Relaxed structures: amorphous Zn66In18Ga16 oxide

A learned potential made each cell by melting and quenching, and DFT then relaxed it at 0 K.

A cell of the glass, with its volume free (Ga8In8O55Zn31), relaxed in r2SCAN+rVV10:
102
Lattice="10.7898 0 0 0 10.7898 0 0 0 10.7898" pbc="T T T"
Zn 5.781 5.819 0.029
O 9.69 5.627 0.12
In 0.726 6.605 0.101
Zn 5.399 10.709 0.081
O 0.277 0.282 0.367
Zn 8.985 2.117 0.496
Zn 1.824 9.952 0.528
O 0.069 3.156 0.569
Ga 9.513 10.071 0.667
O 7.025 7.142 0.855
O 8.261 0.469 1.237
O 5.659 4.256 1.277
O 4.123 7.528 1.329
O 10.263 8.655 1.598
Ga 9.967 4.452 1.783
O 2.993 2.039 1.985
Zn 1.074 2.052 1.966
O 1.332 6.117 2.011
Zn 8.759 7.368 1.981
O 5.481 10.264 1.959
O 8.572 3.125 2.074
In 5.838 8.198 2.31
Zn 7.304 4.548 2.492
Zn 2.624 7.551 2.524
O 2.195 9.594 2.467
Zn 7.18 0.123 2.814
In 4.386 3.548 2.76
O 8.95 5.675 2.819
In 3.89 0.439 2.954
O 7.74 8.845 2.992
Ga 0.404 9.697 3
O 0.063 0.721 3.084
O 0.242 3.574 3.177
O 5.416 1.901 3.5
In 1.423 5.178 3.907
In 9.581 2.064 4.031
O 6.095 4.611 3.99
O 5.113 7.517 4.121
O 3.283 4.434 4.213
O 7.806 0.738 4.528
O 2.295 7.219 4.459
O 10.553 8.867 4.478
Zn 8.657 8.44 4.629
O 4.154 10.342 4.788
Zn 6.53 2.737 4.873
Ga 6.073 6.187 4.896
Zn 3.631 8.512 4.96
O 8.423 3.364 5.162
O 7.85 6.78 5.284
Zn 9.009 5.223 5.476
O 0.172 5.579 5.544
Zn 0.772 7.654 5.575
O 2.606 2.068 5.814
Zn 3.711 3.692 5.955
Ga 3.138 0.343 6.119
O 10.328 1.504 6.102
O 1.859 9.786 6.12
Zn 10.727 10.361 6.148
Ga 7.509 10.592 6.107
O 8.931 9.418 6.406
O 6.287 9.265 6.513
O 5.522 3.24 6.571
O 5.679 6.204 6.732
Zn 1.127 2.339 6.921
Zn 7.176 7.6 7.01
In 8.931 2.715 7.229
O 2.765 5.027 7.17
O 7.41 1.151 7.397
O 8.377 4.712 7.445
Ga 0.924 5.459 7.351
Zn 3.973 6.531 7.517
O 0.525 7.281 7.538
O 4.116 0.509 7.708
Zn 6.413 4.627 7.672
O 0.069 3.828 7.765
O 3.557 8.338 7.926
Zn 5.06 9.621 7.897
Zn 5.507 1.887 7.984
Zn 1.72 8.856 8.05
Zn 9.624 8.569 8.181
O 0.169 9.968 8.169
O 8.232 7.27 8.588
O 1.488 1.983 8.916
Zn 7.884 0.514 9.237
Zn 3.293 4.553 9.216
Zn 0.072 0.665 9.27
O 9.327 1.991 9.316
Zn 8.573 5.432 9.299
Zn 3.217 1.274 9.427
O 4.228 2.944 9.383
O 4.346 6.165 9.54
Ga 0.519 3.46 9.601
O 6.804 4.593 9.599
O 1.45 5.105 9.567
O 5.702 9.107 9.701
O 8.706 9.648 9.825
O 6.264 1.322 9.901
Zn 7.358 8.206 10.049
In 3.835 8.146 10.143
O 1.702 8.265 10.226
Zn 5.876 3.099 10.514
O 3.46 10.476 10.477

A cell of the glass, with its volume free (Ga7In9O55Zn31), relaxed in r2SCAN+rVV10:
102
Lattice="10.869 0 0 0 10.869 0 0 0 10.869" pbc="T T T"
O 1.899 3.381 0.117
Ga 2.876 7.938 0.133
Zn 7.679 0.584 0.158
O 8.509 7.004 0.183
O 6.358 2.046 0.335
In 10.47 7.791 0.497
Zn 10.523 0.111 0.763
In 3.787 4.172 0.765
O 5.778 5.393 1.011
O 0.097 5.528 1.149
O 4.518 7.951 1.066
O 1.536 8.539 1.174
Ga 9.3 4.597 1.289
Ga 5.725 9.32 1.353
In 3.105 0.565 1.498
O 9.721 2.834 1.539
Zn 0.775 2.664 1.554
Zn 7.266 6.636 1.611
O 8.77 0.237 1.747
O 1.112 0.729 1.946
Zn 5.771 1.759 2.155
O 3.902 2.487 2.169
O 4.923 10.766 2.16
O 3.14 5.277 2.414
O 10.024 8.326 2.524
Ga 1.326 5.35 2.563
Zn 4.666 6.47 2.636
O 6.841 8.391 2.593
O 8.442 5.439 2.73
Zn 8.56 9.53 2.83
Zn 8.767 1.816 2.922
Zn 1.111 8.474 3.094
O 1.187 3.639 3.188
O 6.958 2.191 3.571
Zn 9.682 6.78 3.654
O 0.897 6.625 3.757
Zn 7.097 4.288 3.912
O 5.319 4.909 3.919
Zn 0.973 0.571 3.964
In 3.479 3.454 4.062
O 4.545 7.728 4.158
O 10.092 1.427 4.317
O 1.792 9.754 4.294
Ga 6.279 8.622 4.534
O 8.107 9.634 4.72
Zn 0.214 3.05 4.779
Zn 5.982 0.978 4.958
O 1.923 1.929 5.007
Zn 3.53 9.18 5.197
O 5.324 10.06 5.235
O 8.371 4.06 5.344
Zn 4.505 6.126 5.295
Zn 9.071 0.304 5.514
O 4.541 2.182 5.518
O 9.782 7.045 5.536
O 3.014 4.787 5.576
Zn 1.51 6.117 5.585
O 6.931 7.341 5.708
O 0.182 4.576 5.953
Ga 9.37 5.364 6.185
O 7.499 1.185 6.323
O 2.153 7.829 6.261
Zn 8.585 8.366 6.272
Zn 1.136 9.446 6.277
Ga 3.078 1.384 6.367
Zn 7.222 3.055 6.538
O 10.434 10.379 6.725
O 2.78 10.515 6.88
O 4.493 6.362 7.226
Zn 1.046 3.802 7.474
O 6.084 4.156 7.477
In 6.54 6.27 7.474
In 4.003 4.254 7.649
O 8.534 5.799 7.729
O 2.565 2.53 7.812
In 6.903 0.011 7.953
Zn 2.861 7.187 7.96
O 8.182 9.257 8.025
O 2.202 5.29 8.153
O 5.046 0.619 8.306
Zn 3.557 10.28 8.693
In 9.951 10.536 8.703
O 10.667 3.921 8.953
O 8.342 1.083 9.201
O 6.328 7.231 9.262
O 3.028 8.576 9.298
Zn 9.256 5.794 9.448
Zn 1.848 1.929 9.586
O 0.062 6.854 9.572
Zn 9.52 2.619 9.751
O 4.707 3.716 9.799
O 0.114 1.136 9.916
Zn 4.939 1.734 9.856
Zn 7.737 8.421 9.874
In 1.212 5.188 9.998
O 3.251 0.716 10.316
Zn 5.071 6.57 10.404
O 8.447 4.255 10.512
O 9.788 9.559 10.491
Zn 6.561 3.957 10.576
O 3.107 6.1 10.642
O 6.641 9.83 10.725

A cell of the glass, with its volume free (Ga8In8O55Zn31), relaxed in r2SCAN+rVV10:
102
Lattice="10.7324 0 0 0 10.7324 0 0 0 10.7324" pbc="T T T"
O 1.422 7.279 0.049
Ga 7.488 2.111 0.299
Ga 9.083 5.017 0.286
O 2.994 10.028 0.298
O 8.281 0.396 0.445
O 4.403 7.106 0.363
Zn 1.89 2.817 0.804
O 0.417 1.633 0.857
In 5.966 5.863 0.866
O 1.825 4.78 1.044
Zn 10.57 7.987 1.048
O 8.617 3.395 1.062
O 6.536 9.043 1.148
Zn 1.232 10.613 1.167
Ga 4.673 3.045 1.253
O 6.018 1.793 1.409
Zn 2.792 6.52 1.355
O 9.981 6.022 1.538
In 4.482 9.013 1.482
O 3.24 2.287 2.182
Zn 9.916 2.334 2.205
In 8.032 10.096 2.277
O 4.985 4.439 2.513
O 9.437 8.621 2.492
O 7.06 6.083 2.58
Zn 0.695 5.126 2.767
O 3.524 7.533 2.847
Zn 8.757 6.876 2.902
O 1.206 10.243 3.053
Zn 5.544 1.097 3.188
O 4.309 10.223 3.222
Zn 2.759 0.705 3.315
O 9.241 0.88 3.297
O 10.595 3.549 3.573
O 1.054 6.913 3.622
Ga 6.45 4.736 3.654
Zn 2.109 8.666 3.651
Zn 3.799 3.521 3.91
O 6.901 10.628 3.938
O 7.642 3.475 4.345
Zn 2.897 6.267 4.27
Zn 10.324 10.29 4.28
O 2.252 4.443 4.372
Zn 7.93 1.442 4.634
O 5.06 2.294 4.625
Zn 9.291 4.401 4.809
O 8.928 6.3 4.769
Zn 5.455 9.645 4.853
O 2.346 1.302 5.087
Zn 10.632 7.295 5.103
In 0.97 2.874 5.343
O 5.604 5.02 5.254
O 9.618 8.932 5.538
O 2.192 9.185 5.54
Zn 7.974 7.795 5.76
O 6.117 8.096 5.782
O 10.725 0.823 5.934
O 3.243 6.622 6.136
In 3.983 1.603 6.348
Zn 5.154 6.553 6.305
In 6.714 3.65 6.392
O 7.765 1.752 6.532
O 10.269 3.941 6.467
Ga 1.508 10.62 6.535
O 5.212 10.662 6.491
O 0.737 6.621 6.831
Zn 2.086 5.174 6.901
Ga 2.125 7.962 6.959
O 2.429 3.309 7.088
Zn 9.351 0.907 7.287
Zn 9.829 5.663 7.429
O 5.244 2.728 7.579
Zn 9.713 8.871 7.645
O 7.95 4.748 7.687
O 8.648 7.241 7.651
O 2.639 0.657 7.833
O 0.861 9.258 7.823
Zn 5.101 9.275 7.782
Zn 6.524 1.182 8.029
O 5.379 5.701 8.133
O 3.325 8.434 8.348
Zn 1.55 2.219 8.504
Zn 9.123 3.32 8.477
Ga 7.187 6.362 8.54
O 8.663 10.252 8.544
O 10.429 1.866 8.715
In 4.151 3.955 8.825
O 2.639 5.457 8.929
O 6.255 8.046 8.892
Zn 4.246 6.965 9.164
O 5.51 0.041 9.264
O 7.572 2.367 9.256
O 10.295 4.931 9.534
Zn 3.676 0.54 9.638
Zn 1.763 8.968 9.646
O 3.014 2.428 9.923
In 7.158 9.632 9.939
Zn 9.958 0.516 10.074
Ga 1.224 5.543 10.119
O 7.64 5.972 10.343
O 5.179 4.15 10.624
O 0.123 9.601 10.651

A cell of the glass, with its volume free (Ga7In9O55Zn31), relaxed in r2SCAN+rVV10:
102
Lattice="10.7205 0 0 0 10.7205 0 0 0 10.7205" pbc="T T T"
O 10.043 0.074 0.079
O 7.082 1.208 0.094
Ga 8.993 1.771 0.119
Zn 3.544 3.256 0.082
O 4.417 7.268 0.222
O 0.144 2.502 0.365
O 10.247 5.672 0.43
Zn 2.434 9.262 0.506
O 1.593 7.575 0.582
O 2.139 4.488 0.66
O 7.003 9.079 0.672
Zn 5.518 5.696 0.824
Zn 6.287 2.874 0.881
O 4.215 9.878 0.87
O 7.301 6.358 0.969
O 9.638 8.395 1.324
Zn 2.791 6.191 1.466
O 1.654 0.162 1.596
In 8.59 4.866 1.606
Ga 0.063 6.987 1.58
O 4.319 2.462 1.707
Zn 7.013 0.166 1.76
Zn 0.985 3.297 1.918
O 8.744 1.17 2.066
Ga 7.743 7.779 2.141
Zn 4.889 8.837 2.32
In 10.27 10.34 2.342
In 3.697 0.668 2.463
O 7.222 3.479 2.535
O 4.313 5.535 2.509
O 10.004 3.835 2.839
O 1.193 6.366 2.881
O 5.662 10.668 3.124
Zn 3.806 3.763 3.202
O 8.887 6.496 3.232
O 6.185 7.835 3.238
O 8.355 9.315 3.274
Ga 8.997 2.388 3.484
O 1.912 3.423 3.595
O 3.496 8.515 3.674
O 10.525 1.192 3.933
Zn 0.643 4.888 4.008
O 0.401 9.057 4.024
Zn 1.788 7.668 4.205
Zn 6.375 3.609 4.255
In 4.74 6.686 4.34
Zn 9.528 8.014 4.352
O 3.004 0.722 4.469
Zn 1.465 1.906 4.736
In 6.772 9.569 4.675
O 4.673 3.071 4.753
O 6.291 5.462 5.042
O 8.115 2.891 5.069
In 8.329 5.534 5.226
O 2.819 6.369 5.24
Zn 3.334 9.671 5.162
Zn 10.377 10.509 5.242
O 10.341 5.21 5.555
O 8.456 10.603 5.743
Zn 4.459 1.504 5.754
O 5.65 8.141 5.938
O 8.816 7.567 6.085
O 5.812 0.114 6.168
Zn 7.426 1.463 6.266
O 0.787 2.183 6.603
Zn 0.167 4.029 6.899
Zn 2.677 5.774 7.01
O 3.383 9.758 7.031
O 0.149 9.993 7.05
Zn 6.028 6.456 7.053
Zn 8.912 9.207 7.156
O 7.63 5.421 7.428
Ga 5.233 9.367 7.379
O 4.03 2.022 7.593
Zn 10.371 0.959 7.751
Zn 2.274 2.61 7.815
O 4.511 5.389 7.761
Zn 9.179 6.513 7.843
Zn 1.713 9.126 7.813
O 6.716 2.457 7.853
O 1.781 4.433 8.112
Zn 5.078 3.596 8.229
O 2.238 7.284 8.323
O 9.95 4.778 8.452
O 5.591 7.923 8.608
O 7.882 9.95 8.563
In 8.13 3.76 8.659
Zn 3.491 0.513 8.851
Zn 6.784 0.799 8.945
O 9.33 1.955 8.872
O 9.874 7.908 8.909
Zn 4.026 6.737 9.109
O 5.174 10.37 9.078
O 1.875 10.163 9.532
Zn 0.797 7.275 9.569
O 2.423 1.99 9.785
In 0.602 4.284 9.943
In 8.818 9.154 10.206
O 5.258 4.059 10.305
Ga 5.44 8.88 10.301
Ga 1.1 0.868 10.605
O 8.224 3.551 10.718

A cell of the glass, with its volume free (Ga8In8O55Zn31), relaxed in r2SCAN+rVV10:
102
Lattice="10.8266 0 0 0 10.8266 0 0 0 10.8266" pbc="T T T"
O 10.731 7.006 0.031
Zn 5.361 3.606 0.132
Zn 1.802 7.643 0.185
O 7.748 7.462 0.298
O 3.201 3.545 0.465
O 9.321 9.824 0.61
O 3.478 0.487 0.69
Ga 9.797 2.324 0.788
Ga 7.099 5.86 0.907
O 10.532 4.049 1.053
O 0.597 1.463 1.22
Zn 9.363 7.942 1.157
Zn 7.663 10.791 1.304
Ga 4.692 7.604 1.435
Zn 0.124 10.361 1.402
O 3.029 6.658 1.504
O 1.589 9.099 1.458
O 5.525 2.642 1.736
O 8.531 1.656 1.946
Zn 2.73 4.716 1.906
Ga 2.995 10.096 2.039
Zn 3.78 2.014 2.069
O 7.978 4.723 2.135
O 5.97 6.655 2.283
O 4.441 9.095 2.578
In 9.983 4.97 2.896
O 9.74 7.209 2.934
In 7.127 2.88 2.974
O 7.485 9.853 2.991
Zn 0.872 1.445 3.184
O 1.242 5.347 3.172
O 2.706 0.642 3.274
Zn 2.315 7.007 3.345
O 10.761 10.528 3.388
O 3.156 3.438 3.495
Zn 5.451 5.914 3.933
Zn 0.109 8.626 3.899
Zn 8.939 10.524 3.981
In 5.758 10.022 4.055
O 5.915 1.303 4.235
O 0.285 2.92 4.22
Ga 1.714 4.089 4.516
O 5.997 4.17 4.506
Ga 8.685 7.072 4.541
O 1.904 8.526 4.495
O 3.702 6.306 4.637
Zn 4.62 2.734 4.657
O 8.2 2.901 4.853
O 9.296 5.327 4.877
Zn 2.309 10.508 4.948
O 9.393 8.624 5.135
O 7.005 6.584 5.176
O 4.163 9.915 5.429
Ga 7.606 4.601 5.477
Zn 3.533 8.083 5.538
Zn 9.921 2.281 5.624
O 9.019 0.524 5.748
Zn 7.245 1.394 5.734
O 6.717 9.488 6.078
O 1.636 4.783 6.197
O 3.947 2.841 6.46
Zn 3.39 5.529 6.523
O 1.632 0.285 6.608
Zn 6.207 7.676 6.583
In 8.83 9.574 6.872
Zn 5.218 10.465 7.037
Zn 10.734 4.837 7.124
O 4.314 7.267 7.098
O 7.251 4.447 7.313
O 6.264 1.284 7.367
Zn 2.951 1.481 7.358
O 9.972 3.029 7.415
O 9.683 6.383 7.543
In 5.519 3.295 7.743
O 10.559 9.074 8.02
In 1.804 9.709 8.208
O 4.075 4.893 8.345
O 3.823 10.6 8.417
Zn 8.03 6.098 8.45
O 6.691 7.466 8.468
Zn 0.117 1.839 8.59
Zn 0.178 7.248 8.641
O 8.113 10.157 8.715
Zn 8.391 3.375 8.828
O 2.053 2.315 8.893
O 0.656 5.005 9.126
In 4.766 6.794 9.14
O 2.071 7.784 9.078
Zn 7.08 0.947 9.235
O 6.448 2.799 9.543
In 2.476 4.22 9.47
O 0.787 0.16 9.554
Zn 9.854 10.164 9.603
O 9.338 1.94 9.865
Zn 7.146 8.819 9.911
O 8.499 4.98 10.001
Zn 4.565 10.312 10.216
Ga 10.244 5.258 10.493
Zn 1.985 1.331 10.618
O 4.616 8.322 10.562
O 5.601 5.495 10.656
O 6.43 10.56 10.662
